Relaxed structures: R-3m Bi2Te3(0001) on P6322 BaAl2O4(0001)

4 cells of Bi2Te3(0001) on 3 of BaAl2O4(0001), with [11-20] along [1-100]; the film is strained by +2.2% and +2.2% in the plane and −2.7% along its normal. The learned potential PET-MAD placed the film on the substrate, for up to three pairs of terminations. DFT then relaxed up to 6 Å on each side of the interface, with the rest of the substrate held and the rest of the film rigid, and the same atoms of each slab alone.

The strained slab of R-3m Bi2Te3(0001) alone (24 Bi and 36 Te atoms), relaxed in r2SCAN+rVV10:
60
Lattice="0 8.9779 0 -7.7751 -4.489 0 0 0 40.96" pbc="T T F"
Te -5.191 -0.024 6.554
Te -1.304 2.221 6.554
Te -5.191 4.466 6.554
Te -1.304 6.71 6.555
Bi -3.894 2.225 8.213
Bi -0.006 4.47 8.213
Bi -3.894 6.714 8.213
Bi -0.006 8.958 8.213
Te -6.487 -2.268 10.217
Te -2.599 -0.023 10.217
Te -6.487 2.221 10.217
Te -2.6 4.466 10.216
Bi -5.188 -0.014 12.224
Bi -1.301 2.23 12.224
Bi -5.188 4.475 12.224
Bi -1.301 6.719 12.224
Te -3.892 2.227 13.893
Te -0.005 4.471 13.893
Te -3.892 6.716 13.893
Te -0.005 8.96 13.893
Te -6.479 -2.258 16.818
Te -2.591 -0.014 16.818
Te -6.479 2.231 16.818
Te -2.591 4.475 16.818
Bi -5.183 -0.012 18.485
Bi -1.296 2.233 18.485
Bi -5.183 4.477 18.485
Bi -1.296 6.722 18.485
Te -3.888 2.229 20.476
Te -0.001 4.473 20.476
Te -3.888 6.718 20.476
Te -0.001 8.962 20.476
Bi -6.484 -2.259 22.467
Bi -2.596 -0.014 22.467
Bi -6.484 2.23 22.467
Bi -2.596 4.475 22.467
Te -5.188 -0.018 24.136
Te -1.3 2.227 24.136
Te -5.188 4.471 24.136
Te -1.3 6.716 24.136
Te -3.887 2.231 27.061
Te 0.001 4.475 27.061
Te -3.887 6.72 27.061
Te 0.001 8.964 27.061
Bi -6.479 -2.256 28.729
Bi -2.592 -0.012 28.729
Bi -6.479 2.233 28.729
Bi -2.592 4.477 28.729
Te -5.179 -0.012 30.719
Te -1.292 2.232 30.719
Te -5.179 4.477 30.719
Te -1.292 6.721 30.719
Bi -7.772 -0.011 32.747
Bi -3.884 2.234 32.747
Bi -7.772 4.478 32.747
Bi -3.884 6.723 32.747
Te -6.476 -2.258 34.407
Te -2.588 -0.014 34.407
Te -6.476 2.231 34.407
Te -2.588 4.475 34.407

The interface (30 Al, 15 Ba, 24 Bi, 60 O and 36 Te atoms), relaxed in r2SCAN+rVV10:
165
Lattice="0 8.9779 0 -7.7751 -4.489 0 0 0 64.8" pbc="T T F"
Al -5.19 -2.994 6.896
Al -2.599 1.495 6.896
Al -0.007 5.984 6.896
O -6.856 -2.897 7.106
O -4.275 -1.601 7.126
O -7.033 0.004 7.114
O -1.85 0.004 7.114
O -4.264 1.592 7.106
O -6.867 2.888 7.126
O -1.684 2.888 7.126
O -4.442 4.493 7.114
O -1.673 6.081 7.106
Al -2.597 -1.498 7.546
Al -5.188 2.991 7.546
Al -0.005 2.991 7.546
O -7.771 -1.499 9.296
Ba -5.188 -0.001 9.28
Ba -0.004 -0.001 9.28
O -5.179 2.99 9.296
Ba -2.596 4.488 9.28
O -2.587 7.479 9.296
Al -2.592 -1.496 11.034
Al -5.183 2.993 11.034
Al 0 2.993 11.034
O -6.095 -1.579 11.512
O -3.361 0 11.512
O -6.095 1.579 11.512
O -0.911 1.579 11.512
O -3.503 2.91 11.512
O -5.952 4.489 11.512
O -0.769 4.489 11.512
O -3.503 6.068 11.512
O -0.911 7.399 11.512
Al -5.183 -2.993 11.989
Al -2.592 1.496 11.989
Al 0 5.985 11.989
O -5.183 -2.993 13.728
Ba -5.183 0 13.728
Ba 0 0 13.728
O -2.592 1.496 13.728
Ba -2.592 4.489 13.728
O 0 5.985 13.728
Al -5.183 -2.993 15.468
Al -2.592 1.496 15.468
Al 0 5.985 15.468
O -6.864 -2.91 15.945
O -4.272 -1.579 15.945
O -7.006 0 15.945
O -1.823 0 15.945
O -4.272 1.579 15.945
O -6.864 2.91 15.945
O -1.68 2.91 15.945
O -4.415 4.489 15.945
O -1.68 6.068 15.945
Al -2.592 -1.496 16.422
Al -5.183 2.993 16.422
Al 0 2.993 16.422
O -2.592 -1.496 18.162
Ba -5.183 0 18.162
Ba 0 0 18.162
O -5.183 2.993 18.162
O 0 2.993 18.162
Ba -2.592 4.489 18.162
Al -2.592 -1.496 19.901
Al -5.183 2.993 19.901
Al 0 2.993 19.901
O -6.095 -1.579 20.378
O -3.361 0 20.378
O -6.095 1.579 20.378
O -0.911 1.579 20.378
O -3.503 2.91 20.378
O -5.952 4.489 20.378
O -0.769 4.489 20.378
O -3.503 6.068 20.378
O -0.911 7.399 20.378
Al -5.183 -2.993 20.856
Al -2.592 1.496 20.856
Al 0 5.985 20.856
Ba -7.771 -4.487 22.583
O -5.186 -2.993 22.602
Ba -5.189 -0.01 22.588
O -2.589 1.507 22.565
Ba -2.601 4.49 22.587
O -0.002 5.984 22.633
Al -5.191 -2.996 24.349
Al -2.599 1.493 24.279
Al -0.007 5.984 24.399
O -1.83 -0.024 24.701
O -4.296 1.577 24.706
O -1.675 2.913 24.727
O -6.872 -2.895 24.827
O -4.269 -1.59 24.833
O -4.436 4.476 24.827
O -7.016 0.004 24.929
O -6.873 2.904 24.929
O -1.684 6.064 24.926
Al -2.599 -1.478 25.379
Al -5.171 2.972 25.38
Al -0.025 2.985 25.387
Ba -0.212 0.112 26.844
Ba -4.99 0.113 26.867
Ba -2.604 4.255 26.858
O -2.611 -1.129 27.092
O -4.859 2.813 27.091
O -0.305 2.802 27.104
Te -6.79 -0.805 29.973
Te -2.827 1.475 29.98
Te -2.842 6.054 30.023
Te -6.65 3.676 30.06
Bi -5.427 -2.993 31.699
Bi -1.461 -0.698 31.675
Bi -5.426 1.347 31.673
Bi -1.633 3.775 31.676
Te -4.126 -0.775 33.695
Te -0.241 1.486 33.688
Te -4.126 3.733 33.687
Te -0.237 5.96 33.678
Bi -6.716 -0.755 35.689
Bi -2.828 1.49 35.689
Bi -6.716 3.734 35.689
Bi -2.828 5.979 35.689
Te -5.42 -3.002 37.358
Te -1.532 -0.758 37.358
Te -5.42 1.486 37.358
Te -1.532 3.731 37.358
Te -4.119 -0.754 40.283
Te -0.231 1.49 40.283
Te -4.119 3.735 40.283
Te -0.231 5.979 40.283
Bi -6.711 -0.752 41.95
Bi -2.823 1.493 41.95
Bi -6.711 3.737 41.95
Bi -2.823 5.982 41.95
Te -5.416 -3.001 43.941
Te -1.528 -0.756 43.941
Te -5.416 1.488 43.941
Te -1.528 3.733 43.941
Bi -4.124 -0.755 45.932
Bi -0.236 1.49 45.932
Bi -4.124 3.734 45.932
Bi -0.236 5.979 45.932
Te -6.716 -0.758 47.601
Te -2.828 1.486 47.601
Te -6.716 3.731 47.601
Te -2.828 5.975 47.601
Te -5.414 -2.999 50.526
Te -1.527 -0.754 50.526
Te -5.414 1.49 50.526
Te -1.527 3.735 50.526
Bi -4.119 -0.752 52.194
Bi -0.232 1.493 52.194
Bi -4.119 3.737 52.194
Bi -0.232 5.982 52.194
Te -6.707 -0.753 54.184
Te -2.819 1.492 54.184
Te -6.707 3.736 54.184
Te -2.819 5.981 54.184
Bi -5.412 -2.996 56.212
Bi -1.524 -0.751 56.212
Bi -5.412 1.493 56.212
Bi -1.524 3.738 56.212
Te -4.116 -0.754 57.872
Te -0.228 1.491 57.872
Te -4.116 3.735 57.872
Te -0.228 5.98 57.872
